Relaxed surfaces of CdZnP4 (Pc)

Miller indices refer to the conventional cell with roughly a = 5.1 Å, b = 5.2 Å, c = 9.5 Å, beta = 90.3°. A slab's termination, or an adsorbate's site, needn't be the most stable one. Unless it was free, the lattice is the bulk crystal's, which may come from another functional.

A (001) slab (4 Cd, 16 P and 4 Zn atoms), relaxed in r2SCAN with the first 12 atoms held:
24
Lattice="5.1089 0 0 0 5.2643 0 0 0 31.6149" pbc="T T F"
Zn 3.539 1.783 11.97
P 0.117 3.501 12.186
P 4.247 5.108 13.277
P 1.795 2.643 13.375
P 2.732 4.179 14.585
Cd 0.943 0.735 14.864
Zn 3.429 3.481 16.751
P 0.007 1.764 16.966
P 4.137 0.156 18.058
P 1.685 2.621 18.155
P 2.623 1.085 19.365
Cd 0.833 4.529 19.645
P 0.351 1.643 7.215
Zn 3.879 3.339 7.66
P 4.415 0.204 8.475
P 1.864 2.566 8.608
P 2.861 1.067 9.806
Cd 1.073 4.515 10.078
Zn 3.314 1.779 21.533
P 4.998 3.508 21.748
P 1.593 2.696 22.945
P 3.971 5.074 22.856
Cd 0.931 0.581 24.088
P 2.657 4.016 24.301

A (010) slab (4 Cd, 16 P and 4 Zn atoms), relaxed in r2SCAN:
24
Lattice="5.1089 0 0 0.2196 9.5607 0 0 0 24.5964" pbc="T T F"
P 4.312 0.604 7.35
P 3.119 8.55 7.979
Cd 2.512 2.422 8.062
P 0.408 1.265 9.093
Zn 3.811 6.634 9.114
P 2.244 4.778 9.407
P 2.243 9.423 9.774
P 0.532 5.9 10.437
Zn 3.768 1.266 10.712
P 3.051 3.546 11.029
Cd 1.404 7.958 11.691
P 4.605 4.771 11.97
P 4.715 9.552 12.626
Cd 1.294 3.178 12.905
P 3.161 8.327 13.568
Zn 3.878 6.046 13.884
P 0.422 1.119 14.159
P 2.133 4.643 14.823
P 2.354 9.558 15.189
Zn 3.701 1.853 15.483
P 0.518 6.045 15.504
Cd 2.622 7.203 16.535
P 3.009 3.77 16.618
P 4.422 5.384 17.246

A (111) slab (8 Cd, 32 P and 8 Zn atoms), relaxed in r2SCAN with the first 24 atoms held:
48
Lattice="7.3358 0 0 -3.6248 10.297 0 0 0 26.3926" pbc="T T F"
P 4.414 7.606 10.597
P 0.554 7.712 10.594
P -1.201 8.984 10.674
P 0.943 3.716 10.973
Cd 3.495 3.981 11.062
P 6.056 0.999 11.305
Zn -0.043 5.721 11.791
Cd 2.517 8.829 11.813
P 4.885 5.916 11.884
P 0.555 1.858 12.097
P 4.271 1.877 12.31
Zn 2.439 0.331 12.394
P 0.856 6.245 14.001
P 4.332 6.351 13.998
P 2.577 7.622 14.078
P 4.721 2.354 14.378
Cd -0.063 2.619 14.466
P -1.127 9.934 14.709
Zn 3.735 4.36 15.195
Cd -1.041 7.467 15.217
P 1.327 4.554 15.288
P 4.333 0.496 15.501
P 0.713 0.516 15.714
Zn 2.592 9.267 15.799
P 4.443 5.069 7.346
P 0.689 9.069 7.333
P 4.14 9.076 7.473
P 2.468 10.207 7.621
P 2.246 2.47 7.761
Cd -0.541 5.469 7.978
Zn 3.505 6.951 8.374
Cd 2.411 0.063 8.484
P 1.111 7.274 8.479
P 4.057 3.361 8.616
P 0.536 3.27 8.884
Zn 5.938 1.896 8.97
P 4.631 4.793 17.41
P 0.725 4.915 17.416
P -1.018 6.203 17.464
P 1.175 0.929 17.82
Cd 3.798 1.175 17.98
Zn -0.169 2.797 18.115
Cd 2.727 6.291 18.093
P 2.57 8.744 18.134
Zn -0.986 8.264 18.6
P 5.03 3.232 18.825
P -2.931 9.499 19.087
P 0.896 9.374 19.344

A (102) slab (6 Cd, 24 P and 6 Zn atoms), relaxed in r2SCAN with the first 12 atoms held:
36
Lattice="5.2643 0 0 0 14.1544 0 0 0 22.8658" pbc="T T F"
P 2.621 5.068 10.641
P 2.643 12.145 10.641
Zn 3.481 2.834 10.783
Zn 1.783 9.911 10.783
Cd 4.529 6.703 11.164
Cd 0.735 13.78 11.164
P 1.764 1.735 12.081
P 3.501 8.813 12.081
P 0.156 3.195 12.225
P 1.085 5.195 12.166
P 5.108 10.272 12.225
P 4.179 12.272 12.166
P 2.85 1.829 6.881
P 2.414 8.906 6.881
Zn 3.403 7.014 7.726
Zn 1.861 14.091 7.726
Cd 1 3.153 7.951
Cd 4.265 10.231 7.951
P 1.76 5.516 8.624
P 3.504 12.593 8.624
P 4.13 1.963 8.669
P 1.134 9.04 8.669
P 0.214 7.035 8.813
P 5.05 14.112 8.813
P 2.623 1.32 14.093
P 2.641 8.397 14.093
Zn 1.883 6.154 14.219
Zn 3.381 13.231 14.219
Cd 4.589 2.858 14.635
Cd 0.676 9.935 14.635
P 3.647 5.066 15.279
P 1.617 12.143 15.279
P 5.083 6.493 15.475
P 0.181 13.57 15.475
P 1.097 1.366 15.627
P 4.168 8.443 15.627
